Relaxed structures from a DFT study of an ordered monolayer of the sulfonic acid C18H38O3S (R-SO3H → RSO3* + H*, R = octadecyl, H* on a surface anion) on bare monoclinic HfO2(001)

They can include metastable forms, forms that only their symmetry keeps from distorting, and reference structures, such as a clean host or a free molecule. Many lattices were held, and may come from another functional. Learned potentials proposed many of the starting structures, and made any amorphous part.

A slab (18 C, 38 H, 8 Hf, 19 O and 1 S atoms), relaxed in rev-vdW-DF2 with the first 6 atoms held:
84
Lattice="5.0895 0 0 0 5.1842 0 0 0 54" pbc="T T F"
O 4.043 3.686 1
O 1.29 1.035 1.263
Hf 2.806 4.949 1.895
Hf 0.106 2.399 2.099
O 1.55 3.67 2.667
O 3.633 1.3 2.998
O 3.936 3.966 3.576
O 0.865 1.611 4.006
Hf 2.474 2.814 4.466
Hf 4.748 0.223 4.828
O 1.254 4.195 5.281
O 3.18 1.306 5.743
O 3.607 3.85 6.167
O 0.424 0.955 6.694
Hf 2.076 4.965 7.108
Hf 4.306 2.373 7.47
O 0.874 3.53 7.903
O 2.755 1.323 8.368
O 3.199 3.966 8.821
O 5.076 1.608 9.336
Hf 1.638 2.757 9.737
Hf 3.982 0.159 10.158
O 0.516 4.223 10.542
H 1.473 0.247 10.87
O 2.17 0.991 10.859
O 3.081 3.472 11.414
O 4.47 1.491 11.998
S 3.77 2.689 12.556
H 1.715 1.645 12.92
O 4.633 3.549 13.328
C 2.432 2.136 13.591
H 1.974 3.062 13.973
H 3.544 0.404 14.269
H 1.084 0.017 14.55
C 2.893 1.188 14.694
C 1.663 0.538 15.336
H 3.488 1.732 15.45
H 0.992 1.323 15.732
H 2.724 3.982 16.077
H 0.251 3.508 16.178
C 2.005 4.737 16.452
C 0.764 4.037 17.005
H 2.529 0.083 17.272
H 0.045 4.798 17.363
H 4.411 1.813 17.831
H 1.797 2.301 17.79
C 1.065 3.056 18.136
C 4.905 2.352 18.664
H 4.174 3.11 19.005
H 1.56 3.594 18.969
H 3.438 0.142 19.495
H 0.83 0.613 19.461
C 0.101 1.373 19.801
C 3.936 0.678 20.328
H 0.596 1.912 20.633
H 3.209 1.44 20.67
H 4.935 4.112 21.12
H 2.452 3.665 21.173
C 4.217 4.881 21.464
C 2.959 4.2 22.001
H 4.724 0.231 22.293
H 2.242 4.97 22.344
H 3.948 2.445 22.797
H 1.464 2.013 22.854
C 3.236 3.22 23.14
C 1.974 2.55 23.68
H 1.26 3.327 24.015
H 3.748 3.754 23.965
H 0.463 0.376 24.518
H 2.948 0.794 24.494
C 2.236 1.573 24.827
C 0.962 0.913 25.35
H 0.249 1.696 25.669
H 2.74 2.107 25.657
H 4.483 3.977 26.193
H 1.891 4.325 26.181
C 1.196 5.124 26.505
C 4.994 4.495 27.027
H 1.708 0.467 27.334
H 4.305 0.113 27.35
H 0.806 2.697 27.874
C 0.132 3.515 28.177
H 4.276 3.062 28.517
H 0.592 4.02 29.042

A slab (18 C, 38 H, 8 Hf, 19 O and 1 S atoms), relaxed in rev-vdW-DF2 with the first 6 atoms held:
84
Lattice="5.0895 0 0 0 5.1842 0 0 0 54" pbc="T T F"
O 4.043 3.686 1
O 1.29 1.035 1.263
Hf 2.806 4.949 1.895
Hf 0.106 2.399 2.099
O 1.55 3.67 2.667
O 3.633 1.3 2.998
O 3.944 3.969 3.567
O 0.848 1.635 4.032
Hf 2.484 2.816 4.46
Hf 4.746 0.215 4.835
O 1.293 4.239 5.232
O 3.174 1.317 5.764
O 3.63 3.851 6.148
O 0.389 0.869 6.746
Hf 2.078 4.941 7.1
Hf 4.303 2.367 7.461
O 0.974 3.402 7.772
O 2.801 1.217 8.43
O 3.277 3.866 8.81
O 5.086 1.753 9.34
Hf 1.603 2.825 9.757
Hf 4.058 0.166 9.984
O 0.796 4.569 10.184
O 2.81 1.531 11
O 3.712 4.164 11.752
O 0.577 2.593 11.926
H 2.76 1.638 11.972
S 4.658 3.39 12.666
H 1.001 0.011 12.771
C 0.397 4.695 13.548
O 3.882 2.562 13.577
H 4.683 0.203 13.852
H 2.011 3.528 14.405
H 2.456 0.846 14.54
C 1.245 4.249 14.732
C 1.913 0.304 15.337
H 0.611 3.745 15.484
H 1.132 1.005 15.69
H 3.666 4.492 16.13
H 4.041 1.808 16.188
C 2.883 0.008 16.479
C 3.527 1.286 17.018
H 2.353 4.666 17.298
H 2.73 1.978 17.354
H 0.223 0.369 17.843
H 0.556 2.871 17.846
C 4.509 1.059 18.167
C 0.038 2.358 18.681
H 3.992 0.544 19.001
H 4.32 3.047 18.999
H 1.836 1.484 19.519
H 2.12 3.996 19.528
C 1.018 2.159 19.837
C 1.611 3.468 20.359
H 0.504 1.633 20.667
H 0.79 4.139 20.679
H 3.42 2.615 21.192
H 3.673 5.129 21.215
C 2.593 3.277 21.514
C 3.169 4.591 22.043
H 2.087 2.741 22.341
H 2.341 0.066 22.367
H 0.142 1.072 22.903
H 4.982 3.746 22.874
C 4.153 4.404 23.198
C 4.723 0.534 23.729
H 3.892 1.193 24.047
H 3.649 3.864 24.023
H 1.702 2.191 24.575
H 1.437 4.868 24.575
C 0.611 0.351 24.89
C 1.185 1.669 25.405
H 0.355 2.338 25.704
H 0.1 5.008 25.72
H 2.992 0.852 26.279
H 3.212 3.362 26.252
C 2.152 1.509 26.579
C 2.704 2.842 27.086
H 1.641 0.983 27.409
H 1.861 3.496 27.378
H 4.527 2.052 27.991
C 3.669 2.69 28.261
H 4.065 3.665 28.589
H 3.169 2.225 29.126

A slab (18 C, 38 H, 8 Hf, 19 O and 1 S atoms), relaxed in rev-vdW-DF2 with the first 6 atoms held:
84
Lattice="5.0895 0 0 0 5.1842 0 0 0 54" pbc="T T F"
O 4.043 3.686 1
O 1.29 1.035 1.263
Hf 2.806 4.949 1.895
Hf 0.106 2.399 2.099
O 1.55 3.67 2.667
O 3.633 1.3 2.998
O 3.938 3.966 3.574
O 0.864 1.611 4.009
Hf 2.481 2.809 4.463
Hf 4.751 0.217 4.83
O 1.262 4.196 5.273
O 3.18 1.3 5.748
O 3.612 3.839 6.159
O 0.422 0.939 6.702
Hf 2.081 4.956 7.103
Hf 4.306 2.366 7.472
O 0.885 3.508 7.884
O 2.758 1.306 8.382
O 3.205 3.96 8.804
O 5.07 1.617 9.346
Hf 1.639 2.758 9.731
Hf 3.97 0.161 10.15
O 0.526 4.239 10.514
H 1.469 0.277 10.892
O 2.166 1.018 10.894
O 3.11 3.466 11.368
O 4.453 1.46 12.011
S 3.781 2.688 12.526
H 1.503 2.451 13.059
O 4.678 3.557 13.252
H 2.063 0.151 13.513
C 2.426 2.271 13.621
C 2.416 0.885 14.257
H 2.514 3.057 14.388
H 3.426 0.572 14.576
H 0.521 1.44 15.134
H 0.645 4.138 15.286
C 1.457 0.942 15.455
C 1.1 4.774 16.064
H 1.893 1.6 16.233
H 2.019 4.257 16.408
H 4.35 0.344 16.914
H 4.195 3.025 16.935
C 0.123 4.909 17.233
C 4.694 3.573 17.761
H 0.603 0.287 18.059
H 0.456 2.937 18.071
H 2.653 1.872 18.618
H 2.883 4.387 18.625
C 3.721 3.729 18.93
C 3.162 2.405 19.447
H 3.996 1.747 19.758
H 4.23 4.26 19.759
H 1.115 0.723 20.318
H 1.354 3.238 20.3
C 2.188 2.58 20.612
C 1.624 1.263 21.142
H 2.699 3.116 21.437
H 2.458 0.606 21.459
H 4.903 2.099 21.987
H 4.672 4.769 22.023
C 0.65 1.446 22.305
C 0.09 0.13 22.844
H 1.158 1.99 23.126
H 0.927 4.662 23.163
H 3.366 0.962 23.686
H 3.145 3.632 23.728
C 4.205 0.314 24.006
C 3.652 4.181 24.548
H 4.711 0.864 24.824
H 4.491 3.532 24.866
H 1.625 2.492 25.426
H 1.839 5.01 25.39
C 2.677 4.361 25.711
C 2.123 3.043 26.249
H 3.182 4.909 26.532
H 2.962 2.399 26.576
H 0.101 1.317 27.137
H 0.297 3.854 27.076
C 1.139 3.218 27.406
C 0.605 1.887 27.936
H 1.634 3.772 28.225
H 1.424 1.257 28.32
H 4.969 2.032 28.752

A slab (36 C, 76 H, 24 Hf, 54 O and 2 S atoms), relaxed in rev-vdW-DF2 with the first 18 atoms held:
192
Lattice="-10.179 5.1842 0 -5.0895 -5.1842 0 0 0 54" pbc="T T F"
O -11.226 -1.498 1
O -6.136 -1.498 1
O -11.226 3.686 1
O -13.978 1.035 1.263
O -8.889 1.035 1.263
O -3.799 1.035 1.263
Hf -12.462 -0.235 1.895
Hf -7.373 -0.235 1.895
Hf -2.283 -0.235 1.895
Hf -4.983 -2.785 2.099
Hf -10.072 2.399 2.099
Hf -4.983 2.399 2.099
O -8.629 -1.515 2.667
O -3.539 -1.515 2.667
O -8.629 3.67 2.667
O -6.546 -3.885 2.998
O -11.635 1.299 2.998
O -6.546 1.299 2.998
O -11.338 -1.224 3.583
O -6.245 -1.213 3.553
O -11.332 3.96 3.595
O -4.22 -3.581 4.018
O -9.307 1.582 4.001
O -4.205 1.594 3.957
Hf -7.699 -2.376 4.442
Hf -2.611 -2.376 4.485
Hf -7.7 2.788 4.467
Hf -5.411 -4.977 4.834
Hf -10.533 0.215 4.844
Hf -5.438 0.247 4.802
O -8.962 -1.05 5.32
O -3.842 -0.978 5.266
O -8.939 4.144 5.304
O -6.965 -3.876 5.712
O -7.015 1.283 5.746
O -12.097 1.289 5.759
O -6.558 -1.335 6.098
O -11.664 -1.352 6.174
O -1.508 -1.359 6.22
O -4.603 1.088 6.58
O -4.662 -4.269 6.726
O -9.757 0.955 6.699
Hf -3.007 -0.127 7.039
Hf -13.232 -0.33 7.135
Hf -8.103 -0.24 7.085
Hf -5.799 -2.745 7.432
Hf -11.004 2.302 7.526
Hf -5.848 2.412 7.547
O -4.2 -1.498 7.898
O -9.392 3.475 7.95
O -9.348 -1.52 8.099
O -7.34 -3.845 8.323
O -12.63 1.273 8.369
O -7.431 1.266 8.382
O -6.886 -1.283 8.65
O -12.063 -1.333 8.829
O -1.787 -1.231 8.986
O -4.903 1.471 9.173
O -5.051 -3.397 9.371
O -10.277 1.442 9.437
Hf -8.362 -2.56 9.654
Hf -3.575 -2.083 9.835
Hf -8.574 2.599 9.823
Hf -6.255 0.192 10.027
Hf -0.665 0.074 10.069
Hf -11.939 0.395 10.127
O -14.016 -0.577 10.326
O -4.668 -0.797 10.793
O -7.336 -3.995 10.899
O -7.273 1.628 10.933
O -7.654 -1.088 10.984
O -12.805 1.873 11.06
O -9.721 -2.566 11.434
O -11.172 -0.647 11.794
H -2.513 1.049 11.826
H -8.031 -0.897 11.873
O -9.682 2.498 11.863
O -0.904 -0.671 12.029
S -10.262 -1.643 12.465
S -10.209 3.517 12.805
H -6.994 2.198 12.867
H -12.105 2.219 13.126
O -9.227 -0.973 13.241
H -4.704 0.955 13.285
C -6.172 2.538 13.519
H -6.934 -0.048 13.638
O -9.219 4.184 13.62
C -11.405 2.691 13.837
C -5.368 1.356 14.073
H -10.022 1.075 14.25
H -4.848 -1.342 14.32
H -6.565 3.21 14.294
H -7.053 -2.465 14.4
H -1.749 -1.68 14.369
C -6.317 0.24 14.506
H -12.38 0.269 14.53
C -10.768 1.681 14.792
H -4.723 1.684 14.908
C -5.606 -0.996 15.051
C -6.59 -2.129 15.349
H -7.028 0.62 15.263
C -11.845 0.754 15.367
H -5.174 -3.775 15.46
H -2.36 0.379 15.52
H -10.234 2.213 15.6
H -10.462 -0.854 15.796
H -12.61 1.35 15.901
H -7.821 3.491 15.863
H -7.423 -1.727 15.96
H -5.054 -0.731 15.975
C -5.973 -3.32 16.078
C -11.289 -0.321 16.306
C -1.92 0.803 16.446
C -12.357 -1.328 16.75
H -2.882 -1.794 16.829
H -10.726 4.343 16.781
H -8.253 1.273 16.925
H -5.892 2.195 16.93
H -5.483 -2.96 17.005
H -2.761 1.291 16.981
H -10.83 0.152 17.195
C -1.368 -0.324 17.317
H -13.116 -0.811 17.365
C -6.704 2.663 17.523
C -2.435 -1.336 17.734
H -8.629 -1.076 17.91
C -7.752 1.6 17.858
H -6.344 -0.042 17.965
H -13.593 1.282 18.129
H -3.264 -0.802 18.241
H -0.908 0.115 18.225
H -11.246 2.225 18.155
H -8.548 2.049 18.483
H -6.224 3.016 18.455
C -7.169 0.381 18.575
C -12.088 2.746 18.653
C -8.195 -0.717 18.863
C -13.156 1.723 19.046
H -3.984 1.792 19.044
H -6.787 -2.354 19.062
H -9.04 -0.284 19.436
H -11.779 0.1 19.437
H -9.034 4.329 19.379
H -6.704 0.706 19.525
H -3.811 -2.942 19.558
C -7.617 -1.901 19.642
H -11.662 3.204 19.566
C -12.627 0.603 19.944
C -8.65 -2.977 19.98
C -13.685 -0.441 20.307
H -4.471 -0.425 20.28
H -2.163 0.582 20.304
H -9.501 -2.508 20.514
H -9.551 2.158 20.53
H -7.161 -1.527 20.579
H -7.212 3.112 20.631
H -14.522 0.054 20.839
C -3.004 1.069 20.837
H -12.207 1.042 20.869
C -4.052 0.017 21.206
C -8.059 3.591 21.16
H -4.996 -2.576 21.521
C -9.115 2.53 21.478
H -2.672 -1.606 21.605
H -10.018 -0.094 21.552
H -4.902 0.517 21.712
H -7.714 0.901 21.737
H -7.661 -3.693 21.765
H -9.953 2.997 22.033
H -12.727 -1.192 22.103
C -3.524 -1.103 22.105
C -8.576 1.342 22.277
C -4.591 -2.141 22.455
C -9.622 0.252 22.525
H -5.548 -4.734 22.716
H -8.22 -1.4 22.78
H -5.444 -1.634 22.947
H -13.407 1.412 22.875
H -3.115 -0.665 23.036
H -10.483 0.69 23.065
H -8.178 1.698 23.247
C -9.075 -0.942 23.306
C -4.091 -3.272 23.356
H -9.84 -1.724 23.442
C -5.168 -4.315 23.666
H -6.031 -3.814 24.142
H -8.906 4.396 24.103
H -3.707 -2.847 24.304
H -8.724 -0.637 24.305
C -9.761 4.92 24.562
H -10.551 4.174 24.746
H -14.518 0.119 25.54

A slab (36 C, 76 H, 24 Hf, 54 O and 2 S atoms), relaxed in rev-vdW-DF2 with the first 18 atoms held:
192
Lattice="-10.179 5.1842 0 -5.0895 -5.1842 0 0 0 54" pbc="T T F"
O -11.226 -1.498 1
O -6.136 -1.498 1
O -11.226 3.686 1
O -13.978 1.035 1.263
O -8.889 1.035 1.263
O -3.799 1.035 1.263
Hf -12.462 -0.235 1.895
Hf -7.373 -0.235 1.895
Hf -2.283 -0.235 1.895
Hf -4.983 -2.785 2.099
Hf -10.072 2.399 2.099
Hf -4.983 2.399 2.099
O -8.629 -1.515 2.667
O -3.539 -1.515 2.667
O -8.629 3.67 2.667
O -6.546 -3.885 2.998
O -11.635 1.299 2.998
O -6.546 1.299 2.998
O -11.33 -1.219 3.578
O -6.248 -1.215 3.558
O -11.335 3.961 3.594
O -4.222 -3.576 4.011
O -9.311 1.586 4.012
O -4.212 1.597 3.966
Hf -7.7 -2.382 4.446
Hf -2.615 -2.374 4.482
Hf -7.693 2.787 4.463
Hf -5.413 -4.969 4.826
Hf -5.44 0.24 4.807
Hf -10.529 0.211 4.851
O -8.96 -1.051 5.331
O -3.838 -0.976 5.266
O -8.927 4.164 5.276
O -6.977 -3.891 5.708
O -7.022 1.272 5.737
O -12.1 1.287 5.76
O -6.561 -1.352 6.11
O -11.657 -1.359 6.153
O -1.509 -1.364 6.222
O -4.613 1.065 6.598
O -4.66 -4.253 6.708
O -9.775 0.941 6.741
Hf -13.214 -0.297 7.095
Hf -8.094 -0.25 7.093
Hf -3.01 -0.14 7.055
Hf -5.825 -2.768 7.453
Hf -11.013 2.328 7.532
Hf -5.808 2.425 7.54
O -4.205 -1.529 7.894
O -9.384 3.5 7.886
O -9.334 -1.524 8.111
O -7.41 -3.807 8.292
O -12.623 1.28 8.37
O -7.411 1.278 8.367
O -6.889 -1.265 8.68
O -12.041 -1.3 8.783
O -1.803 -1.211 9.003
O -4.954 1.513 9.227
O -5.082 -3.461 9.395
O -10.29 1.564 9.53
Hf -8.367 -2.588 9.71
Hf -8.504 2.625 9.678
Hf -3.62 -2.096 9.832
Hf -6.308 0.209 10.071
Hf -11.943 0.408 10.134
Hf -0.669 0.012 10.182
O -8.895 4.512 10.386
O -4.719 -0.805 10.755
O -2.297 1.125 10.905
O -7.658 -1.111 11.026
O -7.414 1.637 10.97
O -12.852 1.852 11.053
O -9.748 -2.601 11.523
O -11.072 -0.576 11.749
H -2.67 0.856 11.793
H -8 -0.948 11.938
O -0.82 -0.805 12.046
S -10.246 -1.601 12.502
H -12.188 2.287 12.965
H -7.203 2.614 13.008
H -5.581 0.743 13.199
O -9.196 -0.948 13.266
O -2.808 -0.116 13.295
S -1.472 -0.696 13.455
C -6.278 2.75 13.59
C -11.768 2.756 13.869
H -10.719 2.431 13.986
C -5.733 1.406 14.069
H -6.584 -1.247 14.286
H -13.055 0.466 14.287
H -11.534 -1.719 14.413
O -0.573 -0.019 14.36
H -4.743 1.523 14.543
H -7.76 0.913 14.651
H -3.457 -2.376 14.955
C -6.733 0.773 15.04
C -12.612 2.416 15.092
C -12.663 0.889 15.232
H -7.626 -3.277 15.342
C -6.506 -0.721 15.257
H -11.628 0.506 15.349
H -8.805 3.675 15.418
H -5.478 -0.902 15.623
H -8.539 -1.01 15.918
H -6.694 1.305 16.009
H -12.197 2.879 16.004
C -7.521 -1.309 16.235
H -4.374 -4.404 16.262
C -7.459 -2.829 16.341
H -3.548 -0.167 16.446
C -13.53 0.383 16.382
C -8.504 4.04 16.419
H -9.798 1.577 16.484
H -6.441 -3.146 16.637
H -7.491 3.632 16.613
H -4.404 2.119 17.042
H -7.369 -0.86 17.237
C -8.474 -3.39 17.334
H -13.147 0.765 17.346
H -10.487 3.882 17.251
C -3.353 0.273 17.443
C -9.515 1.958 17.486
C -9.474 3.485 17.459
H -4.579 -2.233 17.571
H -10.759 -0.524 17.569
H -2.331 -0.054 17.72
H -8.497 1.567 17.676
H -5.372 0.069 18.192
H -8.296 -2.946 18.334
H -11.492 1.776 18.346
C -4.353 -0.275 18.458
C -10.47 1.393 18.535
H -9.201 3.861 18.463
C -4.345 -1.798 18.561
C -10.495 -0.134 18.572
H -5.598 -4.286 18.7
H -6.639 2.552 18.674
H -3.322 -2.145 18.81
H -9.475 -0.512 18.78
H -6.347 -1.977 19.357
H -12.486 -0.33 19.395
H -4.14 0.162 19.454
H -10.188 1.778 19.533
C -5.328 -2.338 19.597
C -11.463 -0.697 19.611
C -5.341 -3.863 19.689
C -6.385 2.961 19.672
H -7.602 0.464 19.79
H -4.319 -4.227 19.916
H -1.551 -1.153 19.852
H -5.364 2.594 19.893
H -7.332 -4.017 20.515
H -8.381 2.769 20.483
H -5.084 -1.911 20.59
H -11.204 -0.295 20.608
C -6.315 -4.393 20.739
C -7.359 2.408 20.711
C -1.26 -0.732 20.833
C -7.366 0.883 20.789
H -8.54 -1.626 20.915
H -6.346 0.524 21.03
H -12.7 1.988 21.02
H -10.418 4.071 21.035
H -9.375 0.664 21.561
H -6.051 -3.971 21.729
H -3.233 -0.869 21.711
H -7.11 2.824 21.706
C -8.351 0.329 21.816
C -2.212 -1.25 21.911
C -8.32 -1.195 21.912
H -4.428 1.495 21.975
C -12.431 2.41 22.008
H -7.292 -1.523 22.16
H -13.726 -0.069 22.158
H -11.416 2.029 22.234
H -10.32 -1.419 22.709
H -4.243 -2.901 22.834
H -8.129 0.763 22.81
C -9.295 -1.77 22.938
H -1.918 -0.828 22.892
C -4.193 1.886 22.983
C -3.233 -3.292 23.06
C -13.455 0.366 23.134
H -3.168 1.538 23.208
H -12.47 -0.044 23.415
H -6.199 1.632 23.799
H -9.053 -1.369 23.941
H -14.189 0.011 23.875
H -2.961 -2.876 24.048
H -5.161 0.197 23.984
C -5.168 1.299 24.002
H -4.913 1.62 25.025

A slab (36 C, 76 H, 24 Hf, 54 O and 2 S atoms), relaxed in rev-vdW-DF2 with the first 18 atoms held:
192
Lattice="-10.179 5.1842 0 -5.0895 -5.1842 0 0 0 54" pbc="T T F"
O -11.226 -1.498 1
O -6.136 -1.498 1
O -11.226 3.686 1
O -13.978 1.035 1.263
O -8.889 1.035 1.263
O -3.799 1.035 1.263
Hf -12.462 -0.235 1.895
Hf -7.373 -0.235 1.895
Hf -2.283 -0.235 1.895
Hf -4.983 -2.785 2.099
Hf -10.072 2.399 2.099
Hf -4.983 2.399 2.099
O -8.629 -1.515 2.667
O -3.539 -1.515 2.667
O -8.629 3.67 2.667
O -6.546 -3.885 2.998
O -11.635 1.299 2.998
O -6.546 1.299 2.998
O -11.329 -1.213 3.568
O -6.244 -1.23 3.587
O -11.336 3.97 3.578
O -4.221 -3.584 3.999
O -9.319 1.617 4.012
O -4.217 1.6 3.997
Hf -7.702 -2.378 4.478
Hf -2.61 -2.385 4.461
Hf -7.703 2.815 4.453
Hf -5.439 -4.955 4.829
Hf -10.522 0.224 4.834
Hf -5.418 0.211 4.822
O -8.907 -0.967 5.267
O -3.847 -1.033 5.298
O -8.933 4.193 5.274
O -6.998 -3.885 5.748
O -12.095 1.301 5.748
O -6.988 1.301 5.731
O -11.662 -1.338 6.128
O -6.567 -1.343 6.213
O -1.479 -1.347 6.168
O -4.636 0.96 6.648
O -4.654 -4.215 6.705
O -9.771 0.948 6.725
Hf -13.202 -0.241 7.089
Hf -8.106 -0.218 7.111
Hf -3.014 -0.246 7.107
Hf -5.866 2.364 7.41
Hf -5.829 -2.802 7.532
Hf -10.973 2.39 7.5
O -9.315 -1.649 7.841
O -9.296 3.496 7.896
O -4.245 -1.596 7.989
O -7.425 1.347 8.344
O -7.383 -3.918 8.39
O -12.479 1.252 8.383
O -12.054 -1.278 8.75
O -1.902 -1.242 8.806
O -6.999 -1.216 8.924
O -5.003 1.526 9.216
O -5.034 -3.577 9.39
O -10.207 1.674 9.45
Hf -8.589 -2.382 9.731
Hf -8.492 2.68 9.704
Hf -3.41 -2.435 9.866
Hf -11.387 0.151 10.05
Hf -1.282 0.312 10.112
Hf -6.044 0.173 10.166
O -9.659 -0.893 10.547
O -9.566 4.345 10.468
O -4.71 -1.123 10.727
H -8.656 0.21 10.83
H -14.054 -0.179 10.92
O -7.905 0.921 10.866
O -7.539 -3.526 10.956
O -12.825 1.156 10.952
O -2.067 -1.391 11.322
O -7.13 3.453 11.353
O -5.551 1.611 11.852
S -6.338 2.722 12.474
S -11.519 3.812 12.691
O -0.829 0.002 12.765
O -10.562 2.731 12.787
H -7.127 -0.079 13.133
H -8.521 2.002 13.071
O -10.633 -1.524 13.22
H -13.164 1.512 13.174
H -3.542 -1.182 13.485
C -7.55 1.985 13.582
C -2.641 -1.667 13.899
C -7.168 0.575 14.021
C -12.975 2.014 14.137
H -8.15 -2.001 14.208
H -14.159 -0.385 14.377
H -7.582 2.693 14.426
H -6.162 0.563 14.477
H -12.009 1.623 14.499
H -9.22 0.204 14.594
H -4.887 -3.264 14.733
H -2.327 -1.121 14.805
C -8.207 0.008 14.99
C -3.895 -3.555 15.128
C -8.044 -1.499 15.189
H -4.08 1.145 15.275
C -14.039 0.115 15.355
H -10.121 2.795 15.448
H -7.022 -1.726 15.55
H -13.036 -0.168 15.73
H -10.084 -1.772 15.826
H -0.831 -0.081 15.982
H -8.139 0.532 15.963
H -3.759 -3.025 16.089
C -9.072 -2.072 16.16
C -3.926 1.592 16.278
C -10.008 4.774 16.322
H -5.106 -0.941 16.397
C -9.976 3.25 16.447
H -11.086 0.704 16.542
H -2.912 1.279 16.597
H -8.964 2.937 16.775
H -5.972 1.356 16.942
H -12.025 2.986 17.099
H -8.933 -1.62 17.162
H -14.957 0.045 17.321
C -4.958 1.037 17.257
C -4.926 -0.483 17.389
C -11.008 2.682 17.42
H -6.143 -2.988 17.521
C -10.95 1.16 17.542
H -12.082 -1.386 17.631
H -3.91 -0.806 17.692
H -9.936 0.858 17.871
H -6.96 -0.682 18.098
H -12.998 0.9 18.188
H -4.799 1.494 18.254
C -5.946 -1.02 18.391
H -10.863 3.136 18.419
C -5.937 -2.542 18.512
C -11.984 0.591 18.51
C -11.935 -0.932 18.631
H -2.079 0.144 18.654
H -7.999 1.711 18.745
H -4.919 -2.883 18.791
H -10.922 -1.243 18.953
H -7.959 -2.73 19.256
H -8.893 4.007 19.283
H -5.755 -0.57 19.384
C -6.943 -3.076 19.529
H -11.837 1.041 19.511
C -1.85 0.585 19.643
C -7.88 3.694 19.605
C -7.839 2.173 19.739
H -3.108 -1.907 19.801
H -9.04 -0.355 19.879
H -0.829 0.239 19.899
H -6.826 1.858 20.055
H -3.857 0.407 20.428
H -9.883 1.955 20.412
H -6.732 -2.632 20.522
H -12.817 -1.032 20.601
C -2.838 0.052 20.678
C -8.871 1.63 20.726
C -2.846 -1.472 20.785
C -8.85 0.11 20.866
H -4.052 -3.96 20.968
H -1.822 -1.83 21.011
H -10.006 -2.405 21.05
H -7.836 -0.22 21.164
H -4.833 -1.642 21.62
H -10.883 -0.084 21.577
H -2.603 0.488 21.669
H -8.703 2.088 21.72
C -3.809 -1.999 21.847
C -9.868 -0.411 21.88
C -3.82 -3.522 21.958
C -9.854 -1.93 22.04
H -10.152 4.341 22.101
H -5.97 0.73 22.179
H -12.982 1.305 22.217
H -8.851 -2.256 22.379
H -5.83 -3.683 22.727
H -6.821 3.074 22.669
H -3.547 -1.56 22.829
H -9.678 0.063 22.862
C -4.819 -4.049 22.988
C -5.825 2.738 23.013
C -9.922 4.794 23.08
C -5.817 1.217 23.156
H -8.939 4.408 23.398
H -4.853 0.86 23.552
H -6.611 0.865 23.834
H -10.673 4.433 23.801
H -4.585 -3.616 23.978
H -10.76 -1.976 24.002
